Relaxed structures: Au(111) on LaScO3(001) (orthorhombic perovskite structure)

The metal film is strained to fit the substrate, and the learned potential PET-MAD placed it. DFT then relaxed the substrate's upper half and the film's two nearest planes, with the rest of the film rigid.

The strained film alone (80 Au atoms), relaxed in r2SCAN+rVV10:
80
Lattice="5.7757 8.0714 0 -11.5515 8.0714 0 0 0 31.1712" pbc="T T F"
Au -0.46 1.244 18.042
Au -2.76 2.864 18.009
Au -0.164 4.074 18.005
Au -5.074 4.476 18.011
Au 2.439 5.283 18.015
Au -2.471 5.689 18.002
Au -7.391 6.084 18.008
Au 0.127 6.897 18.034
Au -4.789 7.295 18.013
Au -9.704 7.695 18
Au 2.728 8.107 18.019
Au -2.185 8.509 18.012
Au -7.107 8.904 18.02
Au -4.503 10.118 18.047
Au -9.409 10.525 18.026
Au -1.904 11.335 18.012
Au -6.822 11.729 18.013
Au -4.217 12.941 18.005
Au -6.534 14.556 18.038
Au 0.417 9.72 18.051
Au -1.116 2.765 20.476
Au 1.48 3.974 20.476
Au -3.43 4.377 20.471
Au -0.832 5.587 20.477
Au -5.741 5.988 20.476
Au 1.769 6.799 20.478
Au -3.145 7.197 20.472
Au -8.056 7.598 20.472
Au 4.369 8.011 20.489
Au -0.544 8.414 20.488
Au -5.454 8.811 20.48
Au -10.359 9.217 20.475
Au 2.058 9.625 20.477
Au -2.854 10.022 20.478
Au -7.762 10.425 20.482
Au -0.251 11.238 20.474
Au -5.163 11.638 20.476
Au -2.567 12.847 20.475
Au -7.474 13.251 20.486
Au -4.873 14.462 20.47
Au -2.069 1.46 22.887
Au 0.53 2.671 22.887
Au -4.379 3.074 22.887
Au -1.78 4.285 22.887
Au -6.689 4.689 22.887
Au 0.819 5.496 22.887
Au -4.09 5.899 22.887
Au -8.999 6.303 22.887
Au 3.418 6.706 22.887
Au -1.491 7.11 22.887
Au -6.4 7.513 22.887
Au -11.31 7.917 22.887
Au 1.108 8.321 22.887
Au -3.801 8.724 22.887
Au -8.711 9.128 22.887
Au -1.202 9.935 22.887
Au -6.112 10.338 22.887
Au -3.513 11.549 22.887
Au -8.422 11.953 22.887
Au -5.823 13.163 22.887
Au -0.432 1.325 25.254
Au -2.742 2.94 25.254
Au -0.143 4.15 25.254
Au -5.053 4.554 25.254
Au 2.456 5.361 25.254
Au -2.454 5.765 25.254
Au -7.363 6.168 25.254
Au 0.145 6.975 25.254
Au -4.764 7.379 25.254
Au -9.673 7.783 25.254
Au 2.745 8.186 25.254
Au -2.165 8.59 25.254
Au -7.074 8.993 25.254
Au 0.434 9.8 25.254
Au -4.475 10.204 25.254
Au -9.385 10.608 25.254
Au -1.876 11.415 25.254
Au -6.785 11.818 25.254
Au -4.186 13.029 25.254
Au -6.497 14.643 25.254

The substrate's slab alone (24 La, 72 O and 24 Sc atoms), relaxed in r2SCAN+rVV10:
120
Lattice="5.7757 8.0714 0 -11.5515 8.0714 0 0 0 31.1712" pbc="T T F"
O -2.062 4.114 5.5
O -7.839 8.003 5.502
O -2.063 8.003 5.502
O 3.713 8.003 5.502
O -7.838 12.186 5.5
O -2.062 12.186 5.5
O 0.271 2.022 5.806
O -5.505 10.094 5.806
O 0.271 10.094 5.806
La -8.867 10.095 6.149
La -3.091 10.095 6.149
La 2.684 10.095 6.149
La -3.079 6.058 6.321
La 2.697 6.058 6.321
La -3.079 14.129 6.321
Sc -0.246 3.96 6.371
Sc -6.022 8.155 6.372
Sc -0.246 8.155 6.372
Sc 5.529 8.155 6.372
Sc -6.022 12.032 6.371
Sc -0.246 12.032 6.371
O -5.626 6.058 6.53
O 0.149 6.058 6.53
O -5.627 14.13 6.53
O -4.145 3.757 7.514
O 1.631 3.757 7.514
O -9.921 8.366 7.516
O -4.145 8.366 7.516
O 1.63 8.366 7.516
O -4.145 11.828 7.514
O -1.11 3.684 8.126
O -6.885 8.428 8.128
O -1.109 8.428 8.128
O 4.667 8.428 8.128
O -6.886 11.755 8.126
O -1.11 11.755 8.126
O -8.427 6.056 8.607
O -2.651 6.056 8.607
O 3.124 6.056 8.607
La 0.253 2.021 9.157
Sc -2.899 4.042 9.165
Sc 2.877 4.042 9.165
La -5.967 6.056 9.18
La -0.191 6.056 9.18
Sc -8.675 8.07 9.166
Sc -2.899 8.07 9.166
Sc 2.876 8.07 9.166
La -5.522 10.093 9.157
La 0.253 10.093 9.157
Sc -2.899 12.114 9.165
La -5.967 14.127 9.18
O -8.848 10.092 9.693
O -3.073 10.092 9.693
O 2.703 10.092 9.693
O -4.596 4.453 10.339
O 1.18 4.453 10.339
O -10.371 7.654 10.339
O -4.596 7.654 10.339
O 1.18 7.654 10.339
O -4.596 12.525 10.339
O -1.699 4.5 10.844
O -7.476 7.611 10.845
O -1.7 7.611 10.845
O 4.076 7.611 10.845
O -7.475 12.572 10.844
O -1.699 12.572 10.844
O -0.204 2.019 11.5
O -5.98 10.091 11.5
O -0.204 10.091 11.5
Sc -0.02 4.046 12.024
La -3.081 6.055 12.012
La 2.694 6.055 12.012
Sc -5.795 8.064 12.024
Sc -0.02 8.064 12.024
Sc 5.756 8.064 12.024
Sc -5.795 12.118 12.024
Sc -0.02 12.118 12.024
La -3.081 14.127 12.012
La -2.646 2.02 12.051
La -8.422 10.092 12.051
La -2.646 10.092 12.051
O -5.537 6.055 12.599
O 0.239 6.055 12.599
O -5.537 14.127 12.599
O -4.014 3.674 13.074
O 1.761 3.674 13.074
O -9.79 8.436 13.073
O -4.014 8.436 13.073
O 1.762 8.436 13.073
O -4.015 11.745 13.074
O -1.278 3.746 13.662
O -7.053 8.363 13.664
O -1.277 8.363 13.664
O 4.498 8.363 13.664
O -7.054 11.817 13.662
O -1.279 11.817 13.662
O -8.521 6.055 14.688
O -2.745 6.055 14.688
O 3.03 6.055 14.688
Sc -3.146 3.959 14.826
Sc 2.63 3.959 14.826
Sc -8.921 8.152 14.826
Sc -3.146 8.152 14.826
Sc 2.63 8.152 14.826
Sc -3.146 12.03 14.826
La -5.974 6.056 14.879
La -0.198 6.056 14.879
La -5.974 14.127 14.879
La -0.209 2.02 15.023
La -5.985 10.091 15.023
La -0.209 10.091 15.023
O -2.622 2.019 15.382
O -8.398 10.091 15.382
O -2.622 10.091 15.382
O -4.965 4.107 15.689
O 0.811 4.107 15.689
O -10.74 8.003 15.69
O -4.964 8.003 15.69
O 0.812 8.003 15.69
O -4.965 12.178 15.689

The strained film alone (80 Au atoms), relaxed in r2SCAN+rVV10:
80
Lattice="5.7757 8.0714 0 -11.5515 8.0714 0 0 0 31.1712" pbc="T T F"
Au -0.479 1.282 17.807
Au -2.789 2.896 17.807
Au -0.19 4.107 17.807
Au -5.1 4.511 17.807
Au 2.409 5.318 17.807
Au -2.501 5.721 17.807
Au -7.41 6.125 17.807
Au 0.099 6.932 17.807
Au -4.811 7.336 17.807
Au -9.72 7.739 17.807
Au 2.698 8.143 17.807
Au -2.212 8.546 17.807
Au -7.121 8.95 17.807
Au 0.387 9.757 17.807
Au -4.522 10.161 17.807
Au -9.431 10.564 17.807
Au -1.923 11.371 17.807
Au -6.832 11.775 17.807
Au -4.233 12.985 17.807
Au -6.544 14.6 17.807
Au -1.153 2.769 20.279
Au 1.446 3.98 20.279
Au -3.463 4.383 20.279
Au -0.864 5.594 20.279
Au -5.773 5.998 20.279
Au 1.735 6.805 20.279
Au -3.174 7.208 20.279
Au -8.083 7.612 20.279
Au 4.334 8.016 20.279
Au -0.575 8.419 20.279
Au -5.484 8.823 20.279
Au -10.394 9.226 20.279
Au 2.024 9.63 20.279
Au -2.885 10.033 20.279
Au -7.795 10.437 20.279
Au -0.286 11.244 20.279
Au -5.196 11.648 20.279
Au -2.597 12.858 20.279
Au -7.506 13.262 20.279
Au -4.907 14.473 20.279
Au 0.494 2.648 22.688
Au -1.816 4.262 22.688
Au 0.783 5.473 22.688
Au -4.127 5.876 22.688
Au 3.382 6.683 22.688
Au -1.527 7.087 22.688
Au -6.437 7.491 22.688
Au 1.072 8.298 22.688
Au -3.838 8.701 22.688
Au -8.747 9.105 22.688
Au 3.671 9.508 22.688
Au -1.239 9.912 22.688
Au -6.148 10.316 22.688
Au 1.36 11.123 22.688
Au -3.549 11.526 22.688
Au -8.458 11.93 22.688
Au -0.95 12.737 22.688
Au -5.859 13.141 22.688
Au -3.26 14.351 22.688
Au -5.571 15.966 22.688
Au -0.469 1.303 25.056
Au -2.779 2.917 25.056
Au -0.18 4.128 25.056
Au -5.089 4.531 25.056
Au 2.419 5.338 25.056
Au -2.49 5.742 25.056
Au -7.399 6.145 25.056
Au 0.109 6.953 25.056
Au -4.8 7.356 25.056
Au -9.71 7.76 25.056
Au 2.708 8.163 25.056
Au -2.201 8.567 25.056
Au -7.111 8.97 25.056
Au 0.398 9.777 25.056
Au -4.512 10.181 25.056
Au -9.421 10.585 25.056
Au -1.912 11.392 25.056
Au -6.822 11.795 25.056
Au -4.223 13.006 25.056
Au -6.533 14.62 25.056
